Relaxed structures from a DFT study of these cases:
- an N dangling bond (backed by two Si) with added H near the interface of SiO2 on Si3N4 (model 2)
- an N dangling bond (backed by two Si) near the interface of SiO2 on Si3N4 (model 2)

They can include metastable forms and reference structures, such as a clean host or a free molecule. Learned potentials proposed many of the starting structures, and made any amorphous part.

A periodic cell (H16N81O72Si94, charge -1), relaxed in r2SCAN:
263
Lattice="11.3 0 0 0 11.3 0 -0.2279 0.9257 25.4412" pbc="T T T"
Si 0.61 6.034 0.017
O 9.839 2.131 0.089
O 10.515 9.258 0.11
Si 1.51 0.716 0.16
O 3.09 3.449 0.163
H 6.201 5.001 0.317
H 7.163 9.047 0.505
N 7.155 5.158 0.631
H 2.448 9.214 0.643
O 10.575 6.542 0.797
Si 8.703 1.279 0.914
O 2.859 1.023 1.024
N 1.992 5.882 0.96
H 2.629 6.652 1.111
N 6.785 8.299 1.065
N 0.307 0.177 1.226
N 7.312 2.306 1.321
Si 0.25 9.725 1.29
Si 7.302 6.681 1.424
Si 3.066 2.573 1.545
N 9.506 4.225 1.528
N 1.863 9.145 1.466
Si 7.803 3.934 1.723
H 5.685 0.375 1.917
Si 10.084 5.744 2.154
N 1.55 3.13 2.293
Si 5.978 1.742 2.402
Si 1.809 4.971 2.431
N 9.207 0.814 2.516
N 4.505 2.687 2.509
N 8.615 6.517 2.646
Si 5.905 8.273 2.565
N 6.092 6.591 2.663
Si 10.818 0.209 2.775
N 10.831 9.778 2.829
N 4.333 8.802 2.923
Si 2.714 9.295 2.975
N 0.259 5.621 3.067
H 10.145 9.143 3.207
H 2.647 0.365 3.258
N 7.351 4.227 3.405
N 3.124 5.065 3.406
Si 7.279 5.902 3.668
N 2.889 10.845 3.788
Si 1.099 2.535 3.91
Si 3.848 3.664 3.911
Si 8.427 1.154 4.021
N 6.787 1.692 3.968
N 0.313 0.949 4.1
N 1.955 8.268 4.125
N 6.476 8.873 4.139
H 1.004 8.595 4.282
N 2.662 2.545 4.602
Si 4.794 8.734 4.613
Si 6.74 3.299 4.72
Si 0.295 5.255 4.72
N 0.16 3.561 4.896
N 9.114 2.351 5.083
N 5.104 3.743 5.111
N 4.223 7.176 5.237
N 8.83 11.184 5.208
N 7.004 6.373 5.295
N 9.992 5.483 5.387
Si 2.526 7.291 5.384
Si 7.328 8.09 5.393
Si 3.375 11.135 5.43
N 9.01 8.204 5.575
Si 0.441 0.266 5.748
Si 9.935 3.752 5.713
N 1.545 5.885 5.703
N 4.275 9.776 5.842
N 11.23 9.888 5.927
Si 9.486 9.799 5.989
N 4.299 1.108 6.184
Si 2.87 2.052 6.192
Si 5.493 6.695 6.204
N 1.998 0.517 6.3
Si 9.196 1.182 6.316
N 7.475 3.788 6.259
Si 9.629 6.789 6.447
Si 4.866 3.851 6.836
N 6.248 8.204 6.76
N 10.77 1.109 6.926
N 2.098 7.975 6.984
N 3.208 3.459 7.18
Si 0.594 8.823 7.152
Si 5.319 9.571 7.22
Si 7.234 5.171 7.322
N 5.48 5.432 7.342
Si 1.246 6.455 7.292
N 11.018 7.287 7.306
N 10.119 3.709 7.504
N 6.148 11.042 7.5
N 8.833 10.009 7.574
Si 5.054 1.063 7.697
N 8.216 1.399 7.689
Si 7.338 2.838 7.746
N 8.608 6.142 7.662
N 5.668 2.638 7.806
Si 10.835 2.299 8.159
Si 7.7 11.124 8.158
H 9.123 9.324 8.261
N 1.129 2.625 8.649
Si 2.361 3.784 8.603
Si 9.267 4.798 8.604
N 1.823 5.47 8.646
N 0.266 9.595 8.623
H -0.005 10.568 8.573
N 4.596 9.372 8.726
N 7.694 4.136 8.77
H 4.114 8.486 8.917
N 4.29 0.806 9.286
H 7.674 10.936 9.579
N 10.393 1.838 9.867
N 10.111 5.231 10.032
Si 2.213 6.395 10.038
N 3.705 7.261 10.047
Si 4.505 10.525 9.953
N 3.224 3.424 10.141
Si 0.061 8.849 10.136
Si 0.745 2.147 10.258
H 4.593 6.825 10.254
N 1.373 7.827 10.414
Si 3.593 1.773 10.517
N 9.784 8.123 10.575
H 7.092 8.424 10.591
N 1.976 1.143 10.822
N 3.097 10.064 10.942
Si 9.673 6.515 11.054
Si 2.909 8.391 11.099
N 7.866 1.56 11.242
N 0.245 10.17 11.185
N 5.766 10.705 11.163
N 0.724 3.505 11.275
Si 9.525 1.968 11.392
H 7.254 2.361 11.353
Si 8.3 8.66 11.376
Si 2.305 3.972 11.52
Si 10.719 4.501 11.522
N 8.628 10.331 11.464
N 2.258 5.619 11.581
O 8.087 6.32 11.602
Si 1.736 10.952 11.564
Si 7.302 11.342 11.739
Si 10.166 10.627 12.049
N 4.439 1.616 12.116
N 9.536 3.493 12.195
O 4.651 5.363 12.413
N 10.739 6.04 12.354
N 10.445 0.975 12.466
Si 5.12 11.37 12.601
N 3.257 7.867 12.691
Si 3.27 6.186 12.829
O 7.051 3.932 12.941
O 2.697 3.394 12.973
N 8.2 8.25 13.102
Si 7.829 6.578 13.251
N 1.577 11.215 13.314
Si 5.748 4.761 13.428
H 3.61 8.514 13.379
N 6.655 11.393 13.394
Si 3.946 2.546 13.506
Si 8.586 3.888 13.538
O 4.088 10.52 13.493
N 10.334 10.133 13.694
Si -0.031 11.574 13.841
O 6.388 6.193 13.929
N 8.881 5.489 14.122
Si 10.417 6.272 14.066
O 4.964 3.59 14.255
Si 9.2 9.043 14.286
Si 2.918 11.287 14.326
O 2.897 5.768 14.356
O 3.479 1.489 14.631
O 8.769 2.795 14.733
O 10.097 7.738 14.752
O 0.325 5.677 14.96
Si 6.942 10.996 15.043
O 0.103 0.908 15.297
O 8.184 9.92 15.257
Si 1.829 5.555 15.549
O 5.625 10.311 15.721
O 2.896 10.546 15.757
O 7.152 1.087 15.895
Si 8.286 2.209 16.174
O 1.902 4.061 16.174
Si 4.266 10.141 16.563
O 2.182 6.66 16.682
Si 10.983 0.885 16.864
O 9.436 1.341 16.939
O 4.057 8.589 16.931
O 7.83 3.512 17.059
O 3.036 2.012 17.336
Si 1.802 3.039 17.422
O 9.019 5.968 17.418
O 0.475 2.125 17.511
O 10.678 8.091 17.547
O 0.068 10.721 17.496
Si 2.963 7.664 17.684
O 4.346 11.063 17.886
Si 7.907 4.879 17.952
O 6.414 5.553 18.072
Si 10.118 6.768 18.323
O 1.808 8.682 18.322
Si 0.256 9.275 18.257
Si 3.766 1.138 18.473
O 3.944 6.762 18.656
O 1.828 3.879 18.797
O 0.109 5.868 18.754
O 4.961 2.066 19.041
Si 5.264 5.944 19.183
O 8.492 4.546 19.419
O 2.72 0.817 19.685
Si 0.856 4.782 19.717
O 9.422 7.295 19.698
O 10.873 9.474 19.738
O 4.704 4.568 19.833
O 8.786 2.096 20.098
Si 4.961 3.062 20.32
O 10.941 3.854 20.313
Si 9.335 3.623 20.436
O 6.017 6.754 20.378
Si 9.892 8.521 20.65
O 1.888 5.451 20.772
O 6.437 11.749 20.771
Si 7.49 1.673 20.988
O 6.442 2.939 20.981
Si 2.943 1.146 21.264
O 3.748 2.583 21.316
O 8.539 9.188 21.256
O 8.905 3.985 21.938
O 10.792 7.978 21.877
O 3.98 11.336 21.86
O 1.524 1.113 22.045
Si 5.917 6.507 21.991
Si 2.658 6.053 22.098
Si 5.57 11.313 22.115
O 4.29 6.27 22.206
O 2.108 7.57 22.185
O 8.167 1.299 22.418
O 6.109 9.843 22.386
O 6.637 5.186 22.543
Si 7.534 9.103 22.547
O 1.131 9.94 22.596
O 6.895 7.612 22.723
Si 0.822 8.368 22.719
Si 0.798 11.42 23.138
Si 7.914 4.421 23.152
O 2.142 5.081 23.271
O 5.88 0.923 23.442
O 10.482 11.545 23.372
Si 7.344 1.563 23.798
O 8.386 9.807 23.763
O 7.228 3.158 23.91
O 8.875 5.182 24.19
O 0.584 7.999 24.25
Si 9.364 10.956 24.456
O 1.03 2.88 24.564
Si 1.546 4.433 24.634
O 1.522 11.676 24.572
N 0.11 5.292 25.056
N 8.245 12.189 25.115
Si 9.844 4.667 25.421

A periodic cell (H16N81O72Si94, charge +1), relaxed in r2SCAN:
263
Lattice="11.3 0 0 0 11.3 0 -0.2279 0.9257 25.4412" pbc="T T T"
Si 1.501 0.651 0.105
O 9.847 2.198 0.1
O 3.083 3.385 0.147
O 10.474 9.263 0.119
H 6.219 5.386 0.454
H 2.424 9.148 0.646
N 2.082 5.82 0.847
O 10.675 6.591 0.83
O 2.929 0.894 0.907
Si 8.714 1.335 0.891
H 6.274 11.137 0.941
N 6.984 5.459 1.111
N 0.329 0.157 1.228
H 2.604 6.633 1.157
Si 0.234 9.7 1.279
N 7.296 2.388 1.358
N 6.857 8.414 1.404
Si 3.083 2.421 1.461
N 9.474 4.325 1.513
N 1.849 9.103 1.48
H 4.806 11.188 1.634
Si 7.503 6.961 1.69
Si 7.79 4.04 1.836
N 5.811 11.204 1.857
N 1.569 2.959 2.207
Si 1.735 4.784 2.179
Si 10.201 5.77 2.166
Si 6.048 1.73 2.445
N 9.216 0.869 2.497
N 4.501 2.597 2.482
Si 6.015 9.305 2.508
Si 10.801 0.191 2.75
N 8.789 6.612 2.802
N 10.811 9.77 2.822
N 4.385 8.887 2.905
N 0.37 5.517 3.019
Si 2.724 9.301 2.979
H 10.144 9.13 3.223
H 2.214 0.251 3.49
N 7.525 4.269 3.533
N 2.778 4.847 3.539
N 2.897 10.865 3.765
Si 1.109 2.44 3.889
Si 3.81 3.484 3.929
Si 8.493 1.231 4.022
N 6.816 1.725 3.99
N 0.297 0.918 4.096
N 2 8.23 4.123
Si 8.195 5.699 4.188
H 1.023 8.501 4.229
N 6.503 9.145 4.16
Si 1.237 5.056 4.469
N 2.663 2.402 4.599
Si 4.837 8.721 4.581
Si 6.739 3.34 4.755
N 0.346 3.628 4.891
N 6.974 6.519 5.036
N 9.193 2.441 5.07
N 5.071 3.737 5.058
N 9.575 5.466 5.215
N 4.268 7.159 5.15
N 8.876 11.258 5.188
Si 7.33 8.193 5.305
Si 3.376 11.108 5.436
Si 2.609 7.402 5.478
N 9.01 8.238 5.532
Si 10.087 3.839 5.628
Si 0.426 0.249 5.783
N 1.771 5.899 5.785
N 4.252 9.732 5.826
N 11.217 9.887 5.921
Si 9.479 9.836 5.971
Si 5.573 6.685 6.098
N 4.291 1.084 6.2
Si 2.854 2.002 6.242
N 1.991 0.467 6.309
Si 9.225 1.254 6.31
N 7.374 3.809 6.3
Si 9.573 6.787 6.401
N 6.253 8.212 6.671
Si 4.871 3.842 6.815
N 10.789 1.155 6.92
N 2.085 8.014 7.035
Si 0.546 8.797 7.141
N 3.203 3.457 7.151
N 11.029 7.201 7.166
Si 5.324 9.562 7.209
N 5.487 5.457 7.275
Si 1.284 6.441 7.316
N 10.185 3.805 7.426
Si 7.203 5.146 7.454
N 8.815 10.027 7.538
N 6.15 11.043 7.465
Si 5.044 1.046 7.722
N 8.214 1.422 7.654
N 8.568 6.168 7.657
N 5.642 2.635 7.821
Si 7.314 2.829 7.76
Si 10.859 2.365 8.144
Si 7.696 11.142 8.138
H 9.133 9.36 8.232
N 1.154 2.629 8.628
Si 2.386 3.783 8.613
Si 9.3 4.83 8.59
N 0.146 9.518 8.604
H 11.201 10.499 8.573
N 1.844 5.469 8.655
N 4.639 9.35 8.725
N 7.73 4.116 8.794
H 4.174 8.454 8.94
N 4.288 0.786 9.285
H 7.682 10.982 9.559
N 10.379 1.903 9.823
N 10.121 5.251 10.017
Si 4.515 10.505 9.962
N 3.243 3.419 10.134
Si 2.222 6.395 10.059
N 3.714 7.262 10.053
Si 0.741 2.151 10.248
Si 0.039 8.822 10.157
H 4.586 6.82 10.314
N 1.373 7.825 10.401
Si 3.595 1.762 10.525
N 9.768 8.115 10.583
H 7.085 8.419 10.577
N 1.969 1.139 10.797
N 3.091 10.06 10.925
Si 9.655 6.513 11.068
Si 2.907 8.392 11.108
N 7.856 1.57 11.228
N 0.733 3.518 11.245
N 0.241 10.173 11.156
N 5.769 10.7 11.162
Si 9.513 1.99 11.375
H 7.249 2.367 11.393
Si 8.283 8.667 11.376
N 8.619 10.34 11.431
Si 2.316 3.971 11.52
Si 10.729 4.51 11.522
N 2.264 5.617 11.587
O 8.075 6.312 11.603
Si 1.73 10.952 11.556
Si 7.3 11.35 11.747
Si 10.158 10.637 12.021
N 4.435 1.607 12.11
N 9.536 3.507 12.183
N 10.74 6.044 12.348
N 10.461 0.988 12.412
O 4.649 5.362 12.412
Si 5.117 11.361 12.603
N 3.253 7.868 12.694
Si 3.274 6.186 12.844
O 7.053 3.937 12.934
O 2.694 3.381 12.965
N 8.184 8.259 13.095
Si 7.818 6.585 13.256
N 1.569 11.217 13.299
Si 5.748 4.759 13.43
H 3.596 8.515 13.386
N 6.651 11.396 13.392
Si 3.945 2.54 13.508
Si 8.586 3.899 13.539
O 4.075 10.512 13.481
N 10.31 10.156 13.664
Si -0.041 11.585 13.821
O 6.38 6.193 13.933
N 8.881 5.501 14.116
Si 10.416 6.284 14.067
O 4.965 3.583 14.247
Si 9.189 9.057 14.276
Si 2.909 11.281 14.322
O 2.898 5.765 14.362
O 3.475 1.481 14.625
O 8.766 2.805 14.729
O 10.098 7.758 14.731
O 0.324 5.687 14.95
Si 6.934 11.002 15.049
O 0.078 0.913 15.278
O 8.18 9.929 15.252
Si 1.822 5.562 15.554
O 5.614 10.317 15.715
O 2.885 10.545 15.752
O 7.141 1.098 15.887
Si 8.274 2.22 16.172
O 1.893 4.067 16.173
Si 4.257 10.149 16.566
O 2.166 6.673 16.681
Si 10.966 0.888 16.851
O 9.423 1.353 16.937
O 4.042 8.601 16.945
O 7.809 3.518 17.06
O 3.036 2.033 17.347
Si 1.788 3.045 17.417
O 8.989 5.968 17.409
O 0.471 2.118 17.496
O 10.645 8.1 17.538
O 0.043 10.724 17.486
Si 2.938 7.679 17.687
Si 7.872 4.888 17.948
O 4.34 11.079 17.883
O 6.379 5.56 18.067
Si 0.225 9.281 18.25
Si 10.078 6.781 18.311
O 1.776 8.689 18.325
Si 3.76 1.149 18.477
O 3.909 6.774 18.668
O 1.787 3.885 18.794
O 0.067 5.887 18.761
O 4.949 2.075 19.068
Si 5.234 5.957 19.176
O 8.442 4.572 19.431
O 2.713 0.819 19.692
Si 0.815 4.79 19.704
O 9.359 7.311 19.677
O 10.835 9.476 19.735
O 4.676 4.588 19.848
O 8.747 2.131 20.119
Si 4.927 3.084 20.333
O 10.902 3.875 20.326
Si 9.297 3.66 20.442
O 5.992 6.768 20.375
Si 9.835 8.528 20.628
O 1.852 5.444 20.77
O 6.402 11.768 20.807
Si 7.45 1.698 20.994
O 6.401 2.961 21.022
Si 2.91 1.169 21.264
O 3.705 2.609 21.327
O 8.497 9.205 21.263
O 10.728 7.956 21.86
O 3.938 11.376 21.913
O 1.478 1.134 22.039
O 8.888 4.044 21.963
Si 5.876 6.533 21.98
Si 2.63 6.063 22.066
Si 5.53 11.339 22.145
O 4.252 6.291 22.207
O 2.067 7.575 22.159
O 8.146 1.337 22.427
O 6.062 9.868 22.423
Si 7.489 9.125 22.549
O 1.05 9.946 22.521
O 6.575 5.212 22.574
O 6.853 7.631 22.731
Si 0.772 8.372 22.654
Si 7.866 4.459 23.146
Si 0.738 11.416 23.087
O 2.119 5.095 23.268
O 10.435 11.565 23.39
O 5.859 0.95 23.483
Si 7.324 1.602 23.792
O 8.345 9.832 23.769
O 7.218 3.196 23.947
O 8.762 5.255 24.249
O 0.569 8.026 24.212
Si 9.315 10.962 24.462
O 1.476 11.612 24.535
O 1.017 2.852 24.557
Si 1.534 4.401 24.591
N 8.22 0.948 25.134
N 0.106 5.293 25.072
Si 9.801 4.731 25.406
Si 0.418 6.977 25.396

A periodic cell (H16N81O72Si94, charge +3), relaxed in r2SCAN:
263
Lattice="11.3 0 0 0 11.3 0 -0.2279 0.9257 25.4412" pbc="T T T"
Si 1.506 0.648 0.094
O 9.87 2.197 0.114
O 10.461 9.27 0.126
O 3.09 3.395 0.153
H 6.257 5.38 0.411
H 2.418 9.138 0.628
N 2.09 5.833 0.845
O 10.687 6.601 0.835
O 2.932 0.887 0.916
Si 8.724 1.332 0.876
H 6.427 11.118 0.965
N 6.987 5.454 1.107
H 2.658 6.626 1.119
N 0.344 0.16 1.236
Si 0.232 9.702 1.266
Si 3.097 2.417 1.446
N 7.308 2.387 1.361
N 6.86 8.411 1.41
N 9.481 4.324 1.517
N 1.849 9.1 1.467
H 4.89 11.178 1.481
Si 7.509 6.957 1.675
Si 7.798 4.039 1.824
N 5.861 11.192 1.825
N 1.589 2.965 2.222
Si 1.736 4.792 2.158
Si 10.203 5.771 2.154
Si 6.063 1.719 2.427
N 9.22 0.864 2.499
N 4.509 2.579 2.483
Si 6.023 9.316 2.496
Si 10.806 0.185 2.742
N 8.791 6.611 2.801
N 10.825 9.764 2.826
N 4.384 8.912 2.903
N 0.373 5.51 3.018
Si 2.715 9.291 2.954
H 10.115 9.139 3.177
H 2.311 0.299 3.416
N 7.527 4.265 3.532
N 2.778 4.825 3.538
N 2.863 10.846 3.786
Si 1.108 2.437 3.887
Si 3.822 3.461 3.914
Si 8.495 1.222 4.013
N 6.818 1.712 3.988
N 0.288 0.924 4.104
N 2 8.232 4.117
Si 8.198 5.697 4.174
H 1.012 8.476 4.19
N 6.5 9.149 4.162
Si 1.231 5.054 4.461
N 2.669 2.389 4.6
Si 4.838 8.73 4.571
Si 6.739 3.325 4.734
N 0.354 3.624 4.902
N 6.981 6.513 5.041
N 9.181 2.449 5.088
N 5.071 3.722 5.059
N 4.269 7.162 5.139
N 9.57 5.46 5.221
N 8.875 11.26 5.197
Si 7.33 8.192 5.299
Si 3.36 11.099 5.445
Si 2.609 7.402 5.47
N 9.008 8.236 5.535
Si 10.098 3.843 5.631
Si 0.421 0.251 5.777
N 1.771 5.901 5.775
N 4.242 9.726 5.834
N 11.219 9.889 5.925
Si 9.482 9.833 5.966
Si 5.577 6.68 6.083
N 4.281 1.077 6.223
Si 2.845 2.01 6.245
N 1.987 0.473 6.319
Si 9.22 1.247 6.32
N 7.36 3.781 6.304
Si 9.573 6.787 6.397
N 6.249 8.206 6.671
Si 4.868 3.841 6.809
N 10.787 1.155 6.926
N 2.089 8.012 7.032
Si 0.549 8.798 7.136
N 3.204 3.457 7.156
N 11.029 7.203 7.168
Si 5.316 9.544 7.213
N 5.494 5.449 7.265
Si 1.283 6.442 7.306
N 10.186 3.804 7.434
Si 7.208 5.148 7.455
N 8.818 10.017 7.54
N 6.138 11.03 7.484
Si 5.042 1.04 7.737
N 8.208 1.406 7.67
N 8.573 6.165 7.66
N 5.642 2.631 7.829
Si 7.32 2.818 7.781
Si 10.86 2.363 8.147
Si 7.697 11.121 8.147
H 9.107 9.324 8.221
N 1.155 2.633 8.637
Si 2.387 3.788 8.616
Si 9.305 4.832 8.592
N 0.159 9.524 8.605
H 11.212 10.504 8.566
N 1.846 5.472 8.65
N 4.639 9.343 8.74
N 7.733 4.114 8.796
H 4.153 8.456 8.944
N 4.29 0.788 9.3
H 7.664 10.939 9.567
N 10.38 1.903 9.831
N 10.124 5.253 10.027
Si 2.22 6.399 10.046
Si 4.517 10.502 9.976
N 3.242 3.43 10.141
N 3.719 7.255 10.082
Si 0.041 8.832 10.155
Si 0.742 2.152 10.254
H 4.611 6.829 10.299
N 1.386 7.836 10.388
Si 3.6 1.776 10.546
N 9.78 8.124 10.588
H 7.094 8.442 10.565
N 1.976 1.144 10.805
N 3.094 10.063 10.93
Si 9.656 6.522 11.069
Si 2.904 8.399 11.127
N 7.852 1.579 11.248
N 0.252 10.174 11.165
N 5.771 10.72 11.166
N 0.731 3.518 11.259
Si 9.511 2 11.377
H 7.245 2.374 11.424
Si 8.286 8.676 11.377
N 8.627 10.353 11.433
Si 2.317 3.974 11.531
Si 10.722 4.507 11.532
N 2.248 5.631 11.582
O 8.076 6.34 11.593
Si 1.739 10.958 11.573
Si 7.303 11.355 11.764
Si 10.168 10.646 12.017
N 4.439 1.627 12.118
N 9.527 3.512 12.188
N 10.468 0.997 12.416
O 4.622 5.384 12.42
N 10.736 6.041 12.363
Si 5.112 11.379 12.615
N 3.224 7.88 12.712
O 7.044 3.962 12.92
Si 3.25 6.2 12.875
O 2.69 3.391 12.973
N 8.179 8.279 13.094
Si 7.808 6.607 13.248
N 1.566 11.224 13.309
Si 5.737 4.777 13.429
H 3.555 8.527 13.413
N 6.649 11.396 13.397
Si 3.943 2.555 13.527
Si 8.569 3.903 13.546
O 4.064 10.525 13.473
N 10.296 10.18 13.668
Si -0.035 11.607 13.844
O 6.375 6.212 13.921
N 8.882 5.521 14.091
Si 10.421 6.299 14.097
O 4.963 3.602 14.249
Si 9.171 9.069 14.291
Si 2.911 11.287 14.345
O 2.866 5.764 14.372
O 3.477 1.488 14.629
O 8.748 2.817 14.73
O 10.101 7.784 14.725
O 0.315 5.695 14.973
Si 6.92 11.016 15.077
O 0.077 0.928 15.291
O 8.176 9.949 15.255
Si 1.812 5.56 15.595
O 5.599 10.322 15.711
O 2.882 10.541 15.759
O 7.123 1.122 15.88
Si 8.265 2.236 16.189
O 1.88 4.058 16.179
Si 4.251 10.146 16.589
O 2.168 6.674 16.7
Si 10.957 0.892 16.875
O 9.409 1.348 16.925
O 4.037 8.598 16.947
O 7.805 3.535 17.06
O 3.018 2.019 17.348
Si 1.78 3.041 17.438
O 8.988 5.974 17.405
O 0.45 2.129 17.512
O 10.647 8.1 17.537
O 0.035 10.723 17.483
Si 2.939 7.685 17.713
O 4.342 11.087 17.89
Si 7.87 4.903 17.962
O 6.377 5.572 18.073
Si 10.077 6.782 18.317
O 1.775 8.699 18.331
Si 0.22 9.281 18.26
Si 3.754 1.155 18.491
O 3.911 6.786 18.688
O 1.79 3.89 18.803
O 0.067 5.886 18.76
O 4.941 2.089 19.067
Si 5.237 5.965 19.192
O 8.448 4.577 19.435
O 2.708 0.822 19.701
Si 0.813 4.793 19.714
O 9.354 7.314 19.677
O 10.826 9.48 19.737
O 4.675 4.596 19.856
O 8.743 2.134 20.122
Si 4.924 3.092 20.34
O 10.902 3.876 20.333
Si 9.298 3.66 20.449
O 6.002 6.772 20.388
Si 9.826 8.531 20.632
O 1.851 5.451 20.774
O 6.392 11.773 20.813
Si 7.445 1.7 20.996
O 6.4 2.967 21.028
Si 2.907 1.177 21.273
O 3.703 2.616 21.333
O 8.49 9.208 21.268
O 10.725 7.956 21.86
O 3.928 11.381 21.924
O 1.473 1.149 22.048
O 8.889 4.046 21.97
Si 5.877 6.538 21.992
Si 2.635 6.075 22.061
Si 5.521 11.342 22.15
O 4.253 6.296 22.213
O 2.07 7.585 22.157
O 8.141 1.339 22.432
O 6.056 9.873 22.432
O 1.041 9.954 22.513
O 6.573 5.216 22.593
Si 0.771 8.379 22.641
Si 7.481 9.127 22.551
O 6.851 7.634 22.748
Si 7.867 4.461 23.148
Si 0.732 11.421 23.079
O 2.12 5.111 23.272
O 10.432 11.574 23.399
O 5.851 0.956 23.491
Si 7.314 1.607 23.79
O 8.338 9.832 23.776
O 7.228 3.201 23.967
O 0.572 8.036 24.207
O 8.77 5.253 24.258
Si 9.307 10.963 24.453
O 1.47 11.606 24.537
O 1.029 2.859 24.567
Si 1.543 4.409 24.584
N 8.212 0.949 25.14
N 0.119 5.297 25.097
Si 9.811 4.73 25.403
Si 0.425 6.989 25.386
